Relaxed point defects in CuGa2AsTe2 (Cm)

Each is one defect in a periodic cell, named by the atoms that it adds and removes. Nearby atoms may have rearranged, and its site needn't be the most stable one. Unless it was free, the lattice is the bulk crystal's, which may come from another functional.

Cu in place of one As atom (As7Cu9Ga16Te16, charge -1, atomic moments summing to 0.7 μB), loosely relaxed in r2SCAN+rVV10:
48
Lattice="-2.5392 -8.2678 5.3431 -2.5392 8.2678 5.3431 -11.3223 0 -5.2941" pbc="T T T"
Cu -11.23 0 -5.075
Cu -12.103 0.001 -2.403
Te -8.341 -2.009 -2.039
Te -8.338 2.01 -2.04
Ga -3.889 0.001 -1.655
Ga -11.11 -1.668 -0.872
Ga -11.1 1.675 -0.884
As -11.395 -4.15 -0.379
As -11.397 4.153 -0.383
Cu -13.222 0.001 -0.203
Cu -13.69 -4.087 0.004
Cu -6.81 -2.088 0.018
Cu -6.811 2.086 0.019
Cu -13.691 4.088 0.003
Ga -10.121 -0.005 1.072
Te -7.591 -4.15 1.325
Te -14.316 -1.983 1.303
Te -7.436 -0.002 1.331
Te -14.316 1.985 1.302
Te -7.592 4.151 1.323
Te -14.397 -6.088 1.496
Ga -3.157 -2.094 1.5
Ga -3.158 2.096 1.503
Te -14.395 6.089 1.498
Ga -10.227 -4.204 1.735
Ga -10.23 4.206 1.732
Te -3.746 -4.16 3.142
Te -10.653 -1.978 3.145
Te -3.724 0.001 3.119
Te -10.653 1.978 3.14
Te -3.749 4.163 3.144
Ga -6.397 -4.139 3.667
Ga -6.422 -0.001 3.71
Ga -6.401 4.137 3.665
Ga -13.251 -2.05 3.774
Ga -13.25 2.053 3.773
As -7.065 -6.179 4.863
As -7.01 -2.069 4.9
As -7.01 2.069 4.9
As -7.065 6.18 4.86
As -13.997 0.002 4.971
Cu -9.323 -2.066 5.364
Cu -9.325 2.066 5.362
Te -10.105 0 6.663
Ga -5.658 -2.011 6.905
Ga -5.658 2.014 6.904
Ga -12.724 0 7.05
Te -6.279 0.003 8.586

Cu in place of one As atom (As7Cu9Ga16Te16, charge -3, atomic moments summing to 0.5 μB), relaxed in r2SCAN+rVV10:
48
Lattice="-2.5392 -8.2678 5.3431 -2.5392 8.2678 5.3431 -11.3223 0 -5.2941" pbc="T T T"
Cu -11.216 0.002 -5.097
Cu -12.039 0.003 -2.417
Te -8.318 -2.035 -2.112
Te -8.318 2.035 -2.113
Ga -3.866 0 -1.64
Ga -11.054 -1.55 -0.852
Ga -11.047 1.555 -0.854
As -4.54 -2.071 -0.466
As -4.539 2.072 -0.468
As -11.365 -4.07 -0.431
As -11.369 4.073 -0.432
Cu -13.167 0 -0.167
Cu -13.658 -4.076 0.011
Cu -6.84 -2.042 -0.014
Cu -6.839 2.042 -0.015
Cu -13.661 4.077 0.011
Ga -10.378 0 1.135
Te -7.56 -4.118 1.329
Te -14.325 -1.983 1.324
Te -7.609 0 1.319
Te -14.325 1.985 1.324
Te -7.562 4.117 1.328
Te -14.428 -6.09 1.442
Te -14.427 6.094 1.442
Ga -3.156 -2.077 1.513
Ga -3.159 2.08 1.513
Ga -10.213 -4.187 1.683
Ga -10.216 4.189 1.682
Te -3.751 -4.147 3.157
Te -10.678 -2.026 3.209
Te -3.705 0.002 3.164
Te -10.679 2.025 3.206
Te -3.757 4.147 3.159
Ga -6.402 0.001 3.62
Ga -6.406 -4.132 3.693
Ga -6.413 4.133 3.693
Ga -13.281 -2.086 3.808
Ga -13.282 2.089 3.807
As -6.996 -2.049 4.905
As -6.998 2.049 4.906
As -13.982 0.002 4.965
Cu -9.308 -2.089 5.391
Cu -9.311 2.087 5.39
Te -10.066 -0.001 6.671
Ga -5.635 -2.03 6.912
Ga -5.636 2.028 6.911
Ga -12.7 -0.001 7.032
Te -6.27 0 8.574

Cu in place of one Ga atom (As8Cu9Ga15Te16, charge -2), relaxed in r2SCAN+rVV10:
48
Lattice="-2.5392 -8.2678 5.3431 -2.5392 8.2678 5.3431 -11.3223 0 -5.2941" pbc="T T T"
Te -8.144 -2.016 -2.154
Te -8.144 2.016 -2.154
Ga -3.888 -0.001 -1.738
Ga -10.718 -2.103 -1.566
Ga -10.718 2.098 -1.568
As -11.423 -4.162 -0.415
As -4.504 -2.042 -0.449
As -11.399 -0.001 -0.426
As -4.505 2.042 -0.45
As -11.421 4.158 -0.416
Cu -13.723 -4.149 0.046
Cu -6.807 -2.088 0.027
Cu -6.807 2.088 0.027
Cu -13.721 4.149 0.046
Cu -13.699 0 0.05
Te -7.537 -4.149 1.335
Te -14.427 -2.073 1.346
Te -7.521 0 1.327
Te -14.426 2.074 1.346
Te -7.536 4.15 1.335
Te -14.427 -6.211 1.374
Te -14.425 6.21 1.376
Ga -3.173 -2.067 1.565
Ga -10.143 -0.001 1.634
Ga -3.175 2.067 1.564
Ga -10.166 -4.187 1.652
Ga -10.166 4.184 1.652
Te -3.771 -4.141 3.164
Te -10.714 -2.075 3.207
Te -3.763 0.001 3.174
Te -10.714 2.071 3.209
Te -3.771 4.141 3.164
Ga -6.423 -4.153 3.719
Ga -6.412 0 3.715
Ga -6.423 4.153 3.719
Ga -13.376 -1.98 3.792
Ga -13.376 1.977 3.792
As -7.043 -2.072 4.897
As -7.042 2.072 4.897
As -13.912 -0.002 5.071
Cu -9.334 -2.03 5.389
Cu -16.231 -0.001 5.384
Cu -9.332 2.03 5.392
Te -10.165 -0.001 6.662
Ga -5.715 -2.053 6.913
Ga -5.713 2.052 6.914
Cu -12.678 0 7.045
Te -6.293 -0.001 8.527

Cu in place of one Ga atom (As8Cu9Ga15Te16, charge -1, atomic moments summing to 0.8 μB), relaxed in r2SCAN+rVV10:
48
Lattice="-2.5392 -8.2678 5.3431 -2.5392 8.2678 5.3431 -11.3223 0 -5.2941" pbc="T T T"
Te -8.15 -2.016 -2.141
Te -8.163 2.017 -2.147
Ga -3.87 -0.008 -1.724
Ga -10.737 -2.095 -1.57
Ga -10.746 2.098 -1.569
As -4.503 2.044 -0.452
As -11.43 -4.159 -0.424
As -4.502 -2.055 -0.447
As -11.414 0 -0.431
As -11.433 4.161 -0.421
Cu -13.725 -4.145 0.048
Cu -6.806 -2.097 0.035
Cu -6.807 2.09 0.026
Cu -13.729 4.149 0.048
Cu -13.708 -0.002 0.051
Te -7.544 -4.17 1.342
Te -14.425 -2.072 1.347
Te -7.517 -0.001 1.336
Te -14.423 2.073 1.342
Te -7.54 4.166 1.335
Te -14.428 -6.206 1.37
Te -14.419 6.211 1.37
Ga -10.18 -4.189 1.643
Ga -3.164 -2.065 1.567
Ga -10.145 0.001 1.619
Ga -3.174 2.063 1.566
Ga -10.175 4.193 1.642
Te -3.763 -4.137 3.163
Te -10.714 -2.071 3.202
Te -3.754 -0.002 3.172
Te -10.716 2.075 3.198
Te -3.767 4.135 3.164
Ga -6.406 -4.153 3.719
Ga -6.39 -0.005 3.717
Ga -6.409 4.142 3.717
Ga -13.377 -1.985 3.788
Ga -13.382 1.984 3.783
As -7.029 -2.072 4.9
As -7.032 2.06 4.902
As -13.907 0.002 5.064
Cu -9.323 -2.02 5.385
Cu -16.227 0.005 5.394
Cu -9.328 2.029 5.38
Te -10.188 0.001 6.673
Ga -5.705 -2.056 6.923
Ga -5.703 2.055 6.921
Cu -12.689 0 7.056
Te -6.279 0 8.529

Ga in place of one Te atom (As8Cu8Ga17Te15, charge +3), relaxed in r2SCAN+rVV10:
48
Lattice="-2.5392 -8.2678 5.3431 -2.5392 8.2678 5.3431 -11.3223 0 -5.2941" pbc="T T T"
Cu -11.075 0 -5.163
Ga -8.248 0.002 -3.663
Te -8.176 -2.085 -2.093
Te -8.176 2.088 -2.092
Ga -10.84 -2.074 -1.567
Ga -3.738 -0.001 -1.556
Ga -10.843 2.073 -1.567
As -4.531 -2.052 -0.458
As -4.53 2.051 -0.461
As -11.462 -4.125 -0.383
As -11.434 -0.001 -0.402
As -11.461 4.127 -0.383
Cu -13.747 -4.132 0.052
Cu -6.804 -2.076 0.084
Cu -13.712 -0.001 0.084
Cu -6.803 2.082 0.083
Cu -13.747 4.131 0.051
Te -7.522 0.003 1.347
Te -14.431 -6.184 1.357
Te -7.511 -4.19 1.355
Te -14.399 -2.075 1.36
Te -14.399 2.074 1.359
Te -7.511 4.193 1.36
Te -14.429 6.184 1.356
Ga -10.132 -4.15 1.611
Ga -3.168 -2.037 1.567
Ga -10.127 0 1.609
Ga -3.171 2.037 1.565
Ga -10.132 4.151 1.612
Te -3.768 -4.095 3.186
Te -10.689 -2.053 3.224
Te -3.706 0 3.188
Te -10.69 2.053 3.223
Te -3.769 4.095 3.187
Ga -6.393 -4.164 3.737
Ga -13.317 -2.15 3.745
Ga -6.302 -0.002 3.662
Ga -13.318 2.154 3.743
Ga -6.395 4.16 3.743
As -13.925 0.002 4.767
As -6.899 -2.009 4.944
As -6.898 2.004 4.949
Cu -9.187 -2.191 5.258
Cu -9.186 2.19 5.259
Ga -8.945 -0.002 6.349
Ga -5.646 -2.092 7.017
Ga -5.645 2.088 7.022
Te -6.217 -0.002 8.589

Ga in place of one Te atom (As8Cu8Ga17Te15, charge -1), relaxed in r2SCAN+rVV10:
48
Lattice="-2.5392 -8.2678 5.3431 -2.5392 8.2678 5.3431 -11.3223 0 -5.2941" pbc="T T T"
Te -8.171 -2.036 -2.118
Te -8.176 2.042 -2.113
Ga -4.071 -0.006 -1.829
Ga -10.783 -2.086 -1.578
Ga -10.785 2.086 -1.577
As -11.45 -4.153 -0.412
As -4.53 -2.046 -0.408
As -11.433 -0.001 -0.425
As -4.529 2.035 -0.411
As -11.45 4.154 -0.411
Cu -13.74 -4.14 0.088
Cu -6.83 -2.175 0.081
Cu -13.719 -0.003 0.069
Cu -6.828 2.173 0.083
Cu -13.74 4.137 0.089
Te -7.512 -0.002 1.326
Te -14.46 -6.203 1.383
Te -7.533 -4.325 1.353
Te -14.447 -2.058 1.372
Te -14.449 2.054 1.37
Te -7.528 4.323 1.355
Te -14.46 6.201 1.383
Ga -10.163 -4.195 1.629
Ga -3.209 -2.091 1.592
Ga -10.127 0 1.593
Ga -3.209 2.08 1.591
Ga -10.16 4.198 1.627
Te -3.759 -4.171 3.194
Te -10.73 -2.067 3.161
Te -3.744 -0.005 3.185
Te -10.73 2.07 3.157
Te -3.759 4.16 3.194
Ga -6.37 -0.005 3.705
Ga -6.398 -4.199 3.753
Ga -13.385 -2.011 3.788
Ga -13.384 2.013 3.785
Ga -6.399 4.187 3.757
As -6.964 -2.075 4.88
As -6.969 2.061 4.884
As -13.977 0.002 5.044
Cu -9.261 -1.995 5.224
Cu -9.268 1.996 5.222
Cu -16.28 -0.001 5.418
Ga -9.86 -0.004 6.519
Ga -12.317 0.007 6.903
Ga -5.73 -2.02 6.964
Ga -5.73 2.01 6.965
Te -6.348 -0.005 8.579

Ga in place of one Te atom (As8Cu8Ga17Te15, charge -3), loosely relaxed in r2SCAN+rVV10:
48
Lattice="-2.5392 -8.2678 5.3431 -2.5392 8.2678 5.3431 -11.3223 0 -5.2941" pbc="T T T"
Cu -11.258 -0.001 -5.237
Te -8.178 -2.031 -2.177
Te -8.178 2.029 -2.177
Ga -10.82 -2.1 -1.605
Ga -3.461 -0.002 -1.609
Ga -10.821 2.097 -1.603
As -4.504 -2.023 -0.475
As -4.503 2.021 -0.475
As -11.432 -4.173 -0.424
As -11.438 -0.002 -0.438
As -11.431 4.17 -0.421
Cu -13.736 -4.163 0.012
Cu -6.801 -2.077 0.005
Cu -13.736 -0.003 0.046
Cu -6.8 2.076 0.004
Cu -13.734 4.157 0.017
Te -7.517 -4.15 1.32
Te -7.526 0 1.307
Te -7.514 4.149 1.321
Ga -10.128 -4.154 1.608
Ga -3.269 -2.119 1.585
Ga -10.136 -0.001 1.592
Ga -3.27 2.119 1.586
Ga -10.125 4.153 1.61
Te -3.782 -4.193 3.131
Te -3.788 -0.001 3.146
Te -3.779 4.191 3.135
Te -10.725 -2.063 3.199
Te -10.726 2.06 3.198
Ga -13.41 -2.037 3.662
Ga -6.44 -0.001 3.73
Ga -13.41 2.032 3.661
Ga -6.391 -4.149 3.75
Ga -6.388 4.146 3.752
As -6.993 -2.082 4.91
As -14.086 -0.002 4.898
As -6.993 2.079 4.91
Cu -9.303 2.035 5.35
Cu -9.304 -2.036 5.351
Te -3.177 -2.099 6.578
Te -3.178 2.094 6.578
Te -3.166 -6.199 6.664
Te -3.165 6.197 6.663
Ga -12.547 -0.001 6.79
Te -9.928 0.001 6.76
Ga -5.842 -1.741 7.062
Ga -5.841 1.739 7.061
Ga -6.156 -0.001 8.709

Ga in place of one Te atom (As8Cu8Ga17Te15, charge +2, atomic moments summing to 0.6 μB), relaxed in r2SCAN+rVV10:
48
Lattice="-2.5392 -8.2678 5.3431 -2.5392 8.2678 5.3431 -11.3223 0 -5.2941" pbc="T T T"
Cu -11.045 0.001 -5.157
Ga -8.072 0.002 -3.679
Te -8.135 -2.08 -2.09
Te -8.14 2.082 -2.089
Ga -3.787 -0.003 -1.725
Ga -10.811 -2.071 -1.57
Ga -10.818 2.073 -1.569
As -4.489 -2.032 -0.453
As -4.491 2.03 -0.459
As -11.444 -4.132 -0.393
As -11.417 0 -0.401
As -11.446 4.136 -0.393
Cu -13.732 -4.131 0.047
Cu -13.736 4.131 0.048
Cu -6.764 -2.09 0.094
Cu -13.702 0.001 0.074
Cu -6.764 2.095 0.092
Te -14.419 -2.073 1.349
Te -14.413 -6.185 1.367
Te -7.495 -4.204 1.366
Te -7.492 0.002 1.355
Te -14.421 2.073 1.35
Te -7.494 4.206 1.37
Te -14.41 6.187 1.367
Ga -10.109 -4.157 1.603
Ga -3.162 -2.04 1.571
Ga -10.095 0.001 1.603
Ga -3.166 2.039 1.567
Ga -10.108 4.16 1.601
Te -3.761 -4.101 3.181
Te -10.692 -2.065 3.19
Te -3.723 0.001 3.194
Te -10.692 2.068 3.188
Te -3.764 4.098 3.181
Ga -13.319 -2.138 3.723
Ga -6.331 -0.002 3.709
Ga -13.318 2.142 3.722
Ga -6.391 -4.157 3.773
Ga -6.393 4.153 3.779
As -13.898 0.002 4.794
As -6.943 -2.017 4.961
As -6.945 2.011 4.963
Cu -9.239 -2.148 5.261
Cu -9.242 2.144 5.263
Ga -9.366 -0.002 6.409
Ga -5.677 -2.058 7.026
Ga -5.679 2.053 7.028
Te -6.2 -0.002 8.626

Ga in place of one Te atom (As8Cu8Ga17Te15, charge -2, atomic moments summing to 0.5 μB), relaxed in r2SCAN+rVV10:
48
Lattice="-2.5392 -8.2678 5.3431 -2.5392 8.2678 5.3431 -11.3223 0 -5.2941" pbc="T T T"
Te -8.184 -2.059 -2.176
Te -8.186 2.056 -2.177
Ga -10.83 2.071 -1.65
Ga -10.828 -2.075 -1.648
Ga -3.568 0 -1.599
As -11.432 -4.155 -0.454
As -4.533 -2.037 -0.478
As -4.534 2.036 -0.477
As -11.432 4.151 -0.453
As -11.441 -0.002 -0.448
Cu -13.727 -4.144 0.002
Cu -6.821 -2.08 0.012
Cu -13.733 -0.002 0.037
Cu -6.823 2.079 0.011
Cu -13.726 4.136 0.007
Te -7.514 -4.146 1.334
Te -7.516 0 1.322
Te -7.511 4.148 1.332
Ga -10.125 -4.135 1.582
Ga -3.289 -2.096 1.574
Ga -10.127 -0.001 1.585
Ga -3.293 2.091 1.577
Ga -10.123 4.133 1.581
Te -3.789 -4.148 3.144
Te -3.787 4.146 3.147
Te -10.694 -2.066 3.2
Te -3.795 -0.004 3.154
Te -10.696 2.065 3.198
Ga -13.357 -2.057 3.664
Ga -13.36 2.051 3.665
Ga -6.406 -4.128 3.772
Ga -6.437 -0.001 3.758
Ga -6.406 4.128 3.771
As -14.003 -0.004 4.884
As -6.976 -2.062 4.976
As -6.98 2.062 4.971
Cu -9.292 -2.042 5.36
Cu -16.279 -0.004 5.433
Cu -9.295 2.049 5.358
Te -3.194 -6.192 6.598
Te -3.144 -2.092 6.589
Te -3.147 2.085 6.591
Te -3.19 6.186 6.601
Te -9.987 0.004 6.717
Ga -12.601 -0.001 6.874
Ga -5.764 -1.825 7.123
Ga -5.772 1.821 7.118
Ga -6.262 0 8.646

Ga in place of one As atom (As7Cu8Ga17Te16, charge -1, atomic moments summing to 0.6 μB), loosely relaxed in r2SCAN+rVV10:
48
Lattice="-2.5392 -8.2678 5.3431 -2.5392 8.2678 5.3431 -11.3223 0 -5.2941" pbc="T T T"
Te -8.231 -2.066 -2.117
Te -8.234 2.068 -2.116
Ga -3.855 0.001 -1.633
Ga -10.928 -2.061 -1.539
Ga -10.931 2.063 -1.539
As -4.503 -2.067 -0.454
As -4.503 2.068 -0.454
As -11.397 -4.188 -0.418
Ga -11.579 0 -0.43
As -11.402 4.19 -0.417
Cu -13.688 -4.132 0.026
Cu -6.799 -2.059 0.013
Cu -6.8 2.06 0.013
Cu -13.693 4.133 0.026
Te -14.436 -6.175 1.316
Te -7.524 -4.12 1.343
Te -7.507 0 1.34
Te -7.525 4.122 1.342
Te -14.436 6.177 1.317
Te -14.391 -2.099 1.384
Te -14.393 2.099 1.383
Ga -10.152 0.001 1.512
Ga -10.145 -4.141 1.644
Ga -3.167 -2.069 1.553
Ga -3.167 2.072 1.552
Ga -10.146 4.143 1.643
Te -3.757 -4.116 3.173
Te -10.644 -2.063 3.243
Te -3.761 0.001 3.154
Te -10.644 2.067 3.243
Te -3.757 4.119 3.171
Ga -6.4 -4.126 3.721
Ga -6.393 0.001 3.703
Ga -6.4 4.128 3.718
Ga -13.255 -2.042 3.786
Ga -13.255 2.043 3.785
As -7.009 -2.06 4.919
As -13.941 0.001 4.937
As -7.008 2.062 4.918
Cu -9.302 -2.075 5.424
Cu -16.242 0.001 5.401
Cu -2.596 0.001 5.394
Cu -9.301 2.078 5.423
Te -10.071 0.002 6.683
Ga -5.688 -2.072 6.934
Ga -5.689 2.075 6.935
Ga -12.692 0.002 7.003
Te -6.282 0.001 8.521

Ga in place of one Cu atom (As8Cu7Ga17Te16, charge +2), relaxed in r2SCAN+rVV10:
48
Lattice="-2.5392 -8.2678 5.3431 -2.5392 8.2678 5.3431 -11.3223 0 -5.2941" pbc="T T T"
Te -8.142 -2.086 -2.131
Te -8.141 2.085 -2.131
Ga -3.947 -0.001 -1.595
Ga -10.735 -2.046 -1.54
Ga -10.735 2.046 -1.541
As -4.524 -2.087 -0.46
As -4.524 2.085 -0.46
As -11.426 -4.111 -0.401
As -11.428 0 -0.399
As -11.427 4.11 -0.401
Cu -13.719 -4.112 0.022
Cu -6.804 -2.068 0.047
Cu -13.719 0 0.047
Cu -6.804 2.064 0.047
Cu -13.721 4.114 0.024
Te -7.51 -4.134 1.328
Te -14.436 -2.063 1.343
Te -7.509 -0.001 1.331
Te -14.436 2.063 1.342
Te -7.511 4.131 1.328
Te -14.46 -6.123 1.389
Te -14.461 6.124 1.39
Ga -10.102 -4.118 1.617
Ga -3.278 -2.037 1.579
Ga -10.105 -0.001 1.621
Ga -3.276 2.034 1.579
Ga -10.103 4.116 1.617
Te -3.773 -4.119 3.171
Te -10.691 -2.063 3.215
Te -3.782 -0.001 3.194
Te -10.691 2.06 3.214
Te -3.774 4.115 3.171
Ga -6.42 -4.115 3.715
Ga -13.316 -2.151 3.713
Ga -6.427 -0.002 3.725
Ga -13.316 2.149 3.712
Ga -6.42 4.111 3.715
As -7.054 -2.062 4.905
As -13.839 -0.001 4.898
As -7.054 2.058 4.906
Cu -9.34 -2.075 5.383
Cu -9.34 2.072 5.382
Ga -16.217 -0.001 5.456
Te -10.049 -0.001 6.66
Ga -5.715 -2.123 6.901
Ga -5.715 2.12 6.9
Ga -12.643 0 7.031
Te -6.35 -0.001 8.48

Te in place of one As atom (As15Cu16Ga32Te33, charge +1), relaxed in r2SCAN+rVV10:
96
Lattice="-5.0784 -8.2678 10.6862 5.0784 -8.2678 -10.6862 11.3223 -8.2678 5.2941" pbc="T T T"
Te 8.283 -10.353 -7.54
Ga 5.666 -10.564 -7.109
As 11.911 -14.467 -5.835
As 4.968 -12.466 -5.781
Te 5.029 -8.27 -5.82
Cu 9.616 -14.474 -5.354
Cu 2.67 -12.414 -5.326
Cu 2.542 -8.271 -5.3
Te 8.906 -12.41 -4.059
Te 1.949 -10.36 -4.022
Te 1.949 -6.179 -4.027
Ga 13.194 -14.455 -3.8
Ga 6.312 -12.422 -3.775
Ga 6.398 -8.268 -3.57
Te 12.618 -16.535 -2.233
Te 5.708 -14.471 -2.185
Te 12.638 -12.395 -2.216
Te 5.705 -10.377 -2.158
Te 5.705 -6.157 -2.16
Ga 9.982 -16.536 -1.667
Ga 10.001 -12.403 -1.655
Ga 3.072 -14.466 -1.639
Ga 3.053 -10.331 -1.626
Ga 3.053 -6.205 -1.63
As 9.372 -18.6 -0.488
As 2.448 -16.537 -0.469
As 9.371 -14.471 -0.488
As 2.448 -12.403 -0.457
As 9.381 -10.334 -0.484
As 2.442 -8.267 -0.452
As 2.448 -4.133 -0.458
Cu 7.076 -18.599 -0.006
Cu 0.153 -16.537 0.004
Cu 7.076 -14.477 -0.006
Cu 0.148 -12.388 -0.002
Cu 7.091 -10.342 0.012
Cu 0.144 -8.269 0.012
Cu 0.149 -4.152 -0.003
Te 6.349 -16.539 1.289
Te -0.595 -14.464 1.261
Te 6.367 -12.411 1.286
Te -0.575 -10.335 1.303
Te 6.359 -8.27 1.283
Te -0.576 -6.204 1.303
Te -0.594 -2.076 1.26
Ga 10.661 -18.599 1.542
Ga 10.662 -14.469 1.541
Ga 10.676 -10.334 1.546
Ga 3.744 -16.535 1.553
Ga 3.769 -12.375 1.554
Ga 3.756 -8.265 1.566
Ga 3.769 -4.157 1.554
Te 10.097 -20.664 3.121
Te 10.103 -16.532 3.126
Te 3.204 -14.447 3.145
Te 10.097 -12.404 3.121
Te 10.096 -8.266 3.128
Te 3.174 -10.327 3.153
Te 3.173 -6.203 3.153
Ga 0.587 -14.243 3.578
Ga 7.464 -20.667 3.684
Ga 7.467 -16.536 3.681
Ga 7.462 -12.404 3.685
Ga 0.539 -10.298 3.693
Ga 7.462 -8.268 3.681
Ga 0.538 -6.238 3.693
As 6.844 -18.599 4.859
As 6.843 -14.472 4.86
As -0.109 -12.338 4.904
As 6.834 -10.336 4.852
As -0.098 -8.268 4.895
Cu 4.551 -18.616 5.343
Cu 4.549 -14.46 5.341
Cu 4.538 -10.333 5.331
Cu -2.407 -12.392 5.357
Cu -2.393 -8.27 5.368
Te 3.864 -16.538 6.631
Te 3.828 -12.398 6.624
Te 3.813 -8.27 6.619
Te -3.12 -10.333 6.657
Te -3.12 -6.208 6.658
Ga 8.144 -18.596 6.887
Ga 8.142 -14.471 6.888
Ga 1.235 -12.38 6.91
Ga 8.117 -10.346 6.887
Ga 1.214 -8.266 6.914
Te 7.578 -16.533 8.477
Te 7.559 -12.404 8.473
Te 0.632 -10.329 8.5
Ga 4.952 -16.536 9.046
Ga 4.922 -12.401 9.03
Ga -2.006 -10.339 9.046
As 4.303 -14.469 10.203
Cu 2.012 -14.466 10.697
Te 1.289 -12.398 11.973
Ga 5.598 -14.467 12.233

As in place of one Te atom (As17Cu16Ga32Te31, charge -1), relaxed in r2SCAN+rVV10:
96
Lattice="-5.0784 -8.2678 10.6862 5.0784 -8.2678 -10.6862 11.3223 -8.2678 5.2941" pbc="T T T"
Te 8.244 -10.336 -7.518
Ga 5.602 -10.333 -6.97
As 11.909 -14.466 -5.817
As 4.968 -12.399 -5.791
As 4.972 -8.267 -5.792
Cu 9.608 -14.467 -5.339
Cu 2.667 -12.388 -5.303
Cu 2.674 -8.268 -5.3
Te 8.901 -12.398 -4.037
Ga 13.208 -14.473 -3.785
Ga 6.288 -12.396 -3.773
Ga 6.281 -8.267 -3.766
Te 12.622 -16.534 -2.197
Te 5.705 -14.46 -2.186
Te 12.635 -12.395 -2.208
Te 5.694 -10.333 -2.182
Te 5.694 -6.2 -2.182
Ga 3.041 -10.322 -1.653
Ga 3.041 -6.211 -1.653
Ga 9.966 -16.535 -1.634
Ga 3.064 -14.466 -1.626
Ga 9.996 -12.422 -1.62
As 2.438 -12.395 -0.454
As 9.371 -10.334 -0.47
As 2.405 -8.266 -0.459
As 2.438 -4.139 -0.453
As 9.387 -18.589 -0.428
As 2.451 -16.535 -0.439
As 9.387 -14.48 -0.429
Cu 0.063 -8.267 -0.13
Cu 7.077 -18.601 -0.003
Cu 0.146 -16.537 0.027
Cu 7.077 -14.477 -0.002
Cu 0.134 -12.395 0.02
Cu 7.068 -10.339 0.001
Cu 0.133 -4.141 0.019
Te 13.222 -18.596 1.276
Te 6.37 -16.54 1.305
Te -0.583 -14.466 1.316
Te 13.223 -14.476 1.276
Te 6.351 -12.409 1.299
Te -0.58 -10.309 1.292
Te 6.337 -8.271 1.294
Te -0.58 -6.227 1.293
Te -0.583 -2.072 1.317
Ga 3.773 -16.534 1.584
Ga 3.744 -12.399 1.573
Ga 10.664 -10.36 1.566
Ga 3.723 -8.268 1.563
Ga 3.744 -4.135 1.574
Ga 10.6 -18.4 1.675
Ga 10.599 -14.669 1.674
Te 10.091 -20.63 3.127
Te 10.089 -12.439 3.127
Te 10.096 -8.266 3.135
As 10.104 -16.534 3.168
Te 3.166 -14.464 3.168
Te 3.156 -10.333 3.164
Te 3.156 -6.202 3.163
Ga 7.695 -16.535 3.634
Ga 7.468 -20.657 3.707
Ga 0.524 -14.469 3.716
Ga 7.468 -12.414 3.708
Ga 0.506 -10.336 3.698
Ga 7.457 -8.267 3.694
Ga 0.506 -6.198 3.698
As 6.861 -18.558 4.832
As 6.861 -14.513 4.833
As -0.109 -12.403 4.894
As 6.831 -10.336 4.869
As -0.101 -8.267 4.892
Cu 4.567 -18.599 5.341
Cu 4.567 -14.477 5.342
Cu 4.53 -10.342 5.348
Cu -2.411 -12.417 5.382
Cu -2.402 -8.269 5.369
Te 3.811 -16.539 6.636
Te 3.808 -8.271 6.637
Te 3.822 -12.412 6.651
Te -3.128 -10.337 6.661
Te -3.126 -6.204 6.662
Ga 8.134 -18.604 6.874
Ga 8.135 -14.461 6.874
Ga 1.209 -12.404 6.914
Ga 8.129 -10.328 6.901
Ga 1.203 -8.267 6.919
Te 7.556 -16.531 8.474
Te 7.557 -12.403 8.48
Te 0.624 -10.339 8.501
Ga 4.921 -16.534 9.038
Ga 4.917 -12.379 9.068
Ga -2.016 -10.336 9.059
As 4.294 -14.467 10.217
Cu 1.991 -14.471 10.687
Te 1.271 -12.403 11.983
Ga 5.587 -14.441 12.251
